Relaxed structures from a DFT study of a stack of GeO2 on Ge(111)

They can include metastable forms and reference structures, such as a clean host or a free molecule. Learned potentials proposed many of the starting structures, and made any amorphous part.

A periodic cell (Ge119H4O64), relaxed in r2SCAN:
187
Lattice="12.0419 0 0 -2.007 10.4286 0 0.332 0.7601 27.855" pbc="T T T"
Ge 4.214 0.214 0.787
Ge 6.192 3.691 0.811
Ge 2.098 3.626 0.94
Ge 4.111 7.229 0.862
Ge 11.921 0.306 0.986
Ge -0.013 7.159 0.973
Ge 10.102 3.759 1.137
Ge 8.141 0.242 1.177
Ge 8.179 7.284 1.207
Ge 0.031 9.564 1.475
Ge 4.16 2.53 1.629
Ge 2.093 6.027 1.589
Ge 6.1 6.038 1.612
Ge 0.072 2.582 1.833
Ge 4.09 9.473 1.798
Ge 8.096 2.581 1.857
Ge 10.107 6.039 1.982
Ge 8.086 9.536 2.052
Ge 4.132 2.539 4.122
Ge 2.086 6.026 4.088
Ge 6.106 6.02 4.115
Ge 0.079 9.537 4.052
Ge 4.101 9.505 4.24
Ge 0.096 2.567 4.269
Ge 8.098 2.587 4.294
Ge 10.123 6.027 4.389
Ge 8.114 9.518 4.439
Ge 4.087 4.867 4.94
Ge 2.114 1.392 4.995
Ge 2.055 8.343 4.963
Ge 6.094 1.396 5.051
Ge 10.112 1.44 5.106
Ge 0.126 4.879 5.07
Ge 8.06 4.9 5.1
Ge 6.074 8.303 5.068
Ge 10.163 8.373 5.101
Ge 4.085 4.864 7.412
Ge 2.11 1.392 7.476
Ge 6.105 1.406 7.5
Ge 10.113 1.433 7.536
Ge 0.121 4.867 7.513
Ge 8.069 4.896 7.548
Ge 2.073 8.34 7.454
Ge 6.08 8.316 7.518
Ge 10.14 8.359 7.561
Ge 4.106 0.231 8.29
Ge 12.118 0.265 8.319
Ge 2.12 3.706 8.332
Ge 6.046 3.723 8.327
Ge 10.108 3.762 8.304
Ge 0.095 7.17 8.339
Ge 4.06 7.152 8.304
Ge 6.099 10.65 8.294
Ge 8.09 7.207 8.379
Ge 10.102 3.77 10.741
Ge 2.128 10.661 10.741
Ge 6.114 10.652 10.741
Ge 2.134 3.717 10.812
Ge 6.032 3.719 10.787
Ge 4.074 7.136 10.775
Ge 0.094 7.156 10.784
Ge 10.109 10.704 10.766
Ge 8.072 7.2 10.858
Ge 8.073 2.57 11.446
Ge 0.093 9.509 11.442
Ge 0.067 2.62 11.534
Ge 4.115 9.454 11.537
Ge 10.099 6.063 11.642
Ge 8.11 9.537 11.65
Ge 4.084 2.495 11.721
Ge 2.08 6.023 11.712
Ge 6.045 6.005 11.71
Ge 8.078 2.598 13.846
Ge 0.096 9.483 13.834
Ge 0.063 2.645 13.967
Ge 4.165 9.426 13.977
Ge 10.062 6.046 14.107
Ge 8.127 9.546 14.136
Ge 4.075 2.424 14.25
Ge 6.019 5.939 14.222
Ge 2.028 6.055 14.221
Ge 1.914 1.289 14.749
Ge 10.065 1.523 14.68
Ge 6.231 1.284 14.755
Ge 8.082 4.814 14.823
Ge 10.192 8.4 14.79
Ge 2.079 8.471 14.8
Ge 6.159 8.296 14.905
Ge 3.943 4.732 15.049
Ge -0.016 4.9 14.964
O 6.886 0.756 16.343
H 8.245 4.633 16.327
O 1.276 1.072 16.417
O 9.904 2.129 16.359
O 10.63 8.579 16.533
O 1.986 8.998 16.529
O 6.49 8.296 16.681
O 3.758 4.329 16.779
O 4.019 7.262 17.253
Ge 0.215 5.226 17.416
Ge -1.281 10.117 17.352
O 1.422 6.493 17.495
O 6.259 5.618 17.68
Ge 5.659 7.259 17.82
Ge 2.446 7.845 17.77
Ge 10.165 1.476 17.942
O 9.134 10.455 17.923
Ge 6.988 1.265 17.995
O 6.309 2.875 18.023
O 1.171 3.919 18.149
Ge 2.912 3.861 18.215
O 10.932 5.845 18.387
O 3.274 2.18 18.548
O -0.107 9.989 18.64
O 8.599 1.173 18.655
O 11.009 2.729 18.816
Ge 6.804 4.364 18.768
O 8.542 4.391 18.873
O 4.048 10.518 18.853
O 8.572 7.194 19.292
Ge 9.539 5.73 19.411
O 2.458 8.35 19.432
Ge 2.485 0.961 19.53
O 3.508 4.886 19.519
O 5.819 7.785 19.472
Ge 3.097 9.832 20.121
Ge 7.36 7.939 20.312
Ge 11.78 2.551 20.38
O 6.167 4.402 20.398
O 7.692 9.641 20.365
O 1.129 1.513 20.463
O 1.753 10.842 20.588
Ge 4.506 4.618 20.92
O 0.291 4.069 21.012
O 9.935 5.543 21.089
O 10.468 1.897 21.338
O 4.067 9.553 21.53
O 0.423 6.756 21.686
Ge 7.915 10.716 21.714
O 3.952 3.252 21.865
Ge -0.577 5.308 21.909
O 4.529 6.037 21.926
O 7.235 7.137 21.868
O 0.22 9.54 22.587
O 9.249 9.987 22.585
O 6.417 10.803 22.594
Ge 5.878 6.652 22.86
Ge 0.799 7.92 22.917
Ge 3.89 9.028 23.187
H 11.214 4.938 23.348
O 2.495 7.978 23.287
O 2.063 1.841 23.398
H 8.578 0.673 23.503
Ge 3.375 2.992 23.487
O 5.243 8.046 23.694
O 6.363 5.414 24.036
Ge 0.034 10.616 23.959
O 2.761 4.481 24.177
O -0.125 7.464 24.337
Ge 9.164 9.8 24.298
O 3.966 10.353 24.333
O 8.732 8.14 24.535
O 4.626 2.416 24.582
O -1.347 10.278 24.948
O 7.97 10.899 24.949
O 1.288 10.334 25.148
Ge 4.788 0.799 25.272
O 9.942 3.118 25.749
Ge 2.917 5.078 25.81
Ge 6.166 5.481 25.785
Ge 0.41 6.774 25.831
O -0.142 5.117 25.912
O 9.222 5.789 25.873
O 2.143 6.639 25.945
Ge 8.483 7.349 26.05
O 4.515 5.529 26.3
O 6.782 7.035 26.314
Ge 10.109 1.489 26.362
Ge 10.336 4.618 26.575
O 6.841 4.271 26.878
O 5.19 0.928 26.952
O 2.349 3.971 27.035
O -0.168 7.797 27.103
O 11.656 1.35 27.17
H 4.425 8.151 27.201
O 8.697 0.996 27.26
O 8.93 8.416 27.342

A periodic cell (Ge119H4O64), relaxed in HSE06:
187
Lattice="12.0419 0 0 -2.007 10.4286 0 0.332 0.7601 27.855" pbc="T T T"
Ge 4.21 0.208 0.802
Ge 6.191 3.687 0.817
Ge 4.113 7.222 0.873
Ge 11.921 0.301 0.992
Ge 2.1 3.625 0.951
Ge -0.006 7.158 0.987
Ge 10.102 3.755 1.14
Ge 8.144 0.24 1.183
Ge 8.181 7.273 1.219
Ge 0.031 9.563 1.492
Ge 4.162 2.526 1.639
Ge 2.097 6.023 1.606
Ge 6.102 6.031 1.625
Ge 0.072 2.578 1.837
Ge 4.094 9.47 1.802
Ge 8.097 2.578 1.865
Ge 10.114 6.033 1.991
Ge 8.087 9.53 2.058
Ge 4.134 2.537 4.128
Ge 2.09 6.024 4.099
Ge 6.109 6.016 4.122
Ge 0.08 9.535 4.059
Ge 4.103 9.503 4.244
Ge 0.099 2.562 4.271
Ge 8.101 2.586 4.299
Ge 10.128 6.023 4.397
Ge 8.116 9.514 4.446
Ge 4.09 4.864 4.945
Ge 2.117 1.389 4.998
Ge 2.058 8.341 4.967
Ge 6.097 1.393 5.053
Ge 10.115 1.438 5.106
Ge 0.131 4.874 5.073
Ge 8.064 4.898 5.104
Ge 6.076 8.299 5.069
Ge 10.167 8.37 5.104
Ge 4.088 4.862 7.413
Ge 2.112 1.39 7.476
Ge 6.109 1.404 7.5
Ge 10.118 1.431 7.534
Ge 0.125 4.863 7.514
Ge 2.076 8.338 7.454
Ge 6.083 8.313 7.518
Ge 8.072 4.893 7.55
Ge 10.143 8.356 7.562
Ge 4.11 0.23 8.287
Ge 12.122 0.262 8.318
Ge 2.125 3.704 8.332
Ge 6.049 3.72 8.325
Ge 10.112 3.759 8.302
Ge 4.063 7.149 8.3
Ge 0.099 7.166 8.335
Ge 6.105 10.649 8.287
Ge 8.094 7.205 8.376
Ge 10.105 3.767 10.737
Ge 2.132 10.66 10.735
Ge 6.121 10.651 10.731
Ge 2.139 3.717 10.808
Ge 6.034 3.715 10.783
Ge 4.078 7.134 10.767
Ge 0.099 7.152 10.778
Ge 10.113 10.701 10.765
Ge 8.075 7.196 10.852
Ge 8.076 2.568 11.44
Ge 0.099 9.504 11.432
Ge 0.072 2.62 11.527
Ge 4.123 9.455 11.518
Ge 10.103 6.06 11.632
Ge 8.112 9.533 11.643
Ge 4.087 2.492 11.716
Ge 2.086 6.023 11.706
Ge 6.048 6.002 11.701
Ge 8.079 2.596 13.842
Ge 0.104 9.477 13.825
Ge 0.07 2.65 13.958
Ge 4.177 9.43 13.953
Ge 10.066 6.043 14.093
Ge 8.128 9.543 14.126
Ge 4.075 2.417 14.239
Ge 6.019 5.931 14.209
Ge 2.034 6.061 14.211
Ge 1.914 1.281 14.737
Ge 6.23 1.283 14.75
Ge 10.072 1.523 14.666
Ge 8.086 4.815 14.815
Ge 10.194 8.396 14.773
Ge 2.1 8.479 14.788
Ge 6.156 8.288 14.892
Ge 3.942 4.726 15.04
Ge -0.009 4.905 14.955
O 6.851 0.771 16.347
O 9.927 2.123 16.342
H 8.244 4.642 16.321
O 1.272 1.048 16.395
O 10.615 8.582 16.511
O 2.08 9.034 16.504
O 6.435 8.284 16.667
O 3.736 4.322 16.764
O 3.992 7.194 17.307
Ge -1.297 10.109 17.335
Ge 0.213 5.275 17.398
O 1.311 6.628 17.439
O 6.269 5.618 17.701
Ge 5.644 7.244 17.822
Ge 2.446 7.872 17.76
Ge 10.172 1.477 17.925
O 9.122 10.45 17.895
Ge 6.987 1.274 17.993
O 6.322 2.881 18.035
Ge 2.913 3.86 18.21
O 1.184 4.015 18.16
O 10.894 5.834 18.34
O 3.214 2.171 18.514
O 8.604 1.191 18.623
O -0.138 9.994 18.631
O 11.037 2.7 18.809
Ge 6.812 4.364 18.782
O 8.54 4.418 18.897
O 4.072 10.55 18.894
O 8.584 7.223 19.302
Ge 9.539 5.759 19.405
O 2.459 8.388 19.413
Ge 2.46 0.957 19.519
O 3.53 4.842 19.527
O 5.83 7.788 19.46
Ge 3.091 9.855 20.125
Ge 7.357 7.951 20.309
Ge 11.771 2.545 20.386
O 6.171 4.383 20.404
O 7.654 9.653 20.386
O 1.123 1.519 20.46
O 1.739 10.857 20.562
Ge 4.519 4.596 20.931
O 0.269 4.059 21.025
O 9.954 5.58 21.074
O 10.46 1.897 21.334
O 4.027 9.579 21.55
O 0.436 6.745 21.705
Ge 7.885 10.732 21.723
O 7.227 7.131 21.85
O 3.972 3.244 21.886
Ge -0.58 5.311 21.91
O 4.546 6.013 21.93
O 0.223 9.528 22.597
O 9.202 9.985 22.593
O 6.401 10.863 22.611
Ge 5.886 6.645 22.854
Ge 0.805 7.913 22.926
Ge 3.888 9.024 23.194
H 11.193 4.942 23.346
O 2.496 7.978 23.289
O 2.076 1.831 23.396
H 8.576 0.702 23.523
Ge 3.384 2.976 23.496
O 5.25 8.046 23.662
O 6.374 5.427 24.043
Ge 0.033 10.612 23.954
O 2.766 4.45 24.198
O -0.109 7.46 24.346
Ge 9.153 9.801 24.302
O 3.956 10.32 24.365
O 4.632 2.386 24.577
O 8.747 8.143 24.557
O -1.357 10.291 24.924
O 7.967 10.892 24.966
O 1.282 10.333 25.14
Ge 4.783 0.782 25.283
O 9.964 3.114 25.76
Ge 2.92 5.071 25.815
Ge 6.168 5.482 25.787
Ge 0.419 6.779 25.84
O -0.15 5.133 25.928
O 9.211 5.78 25.894
O 2.145 6.625 25.939
Ge 8.482 7.341 26.058
O 4.517 5.525 26.281
O 6.785 7.03 26.314
Ge 10.114 1.487 26.369
Ge 10.338 4.618 26.577
O 6.826 4.278 26.888
O 5.152 0.921 26.964
O 2.356 3.984 27.05
O -0.133 7.8 27.116
O 11.651 1.326 27.181
H 4.427 8.138 27.211
O 8.706 1.017 27.273
O 8.935 8.383 27.359
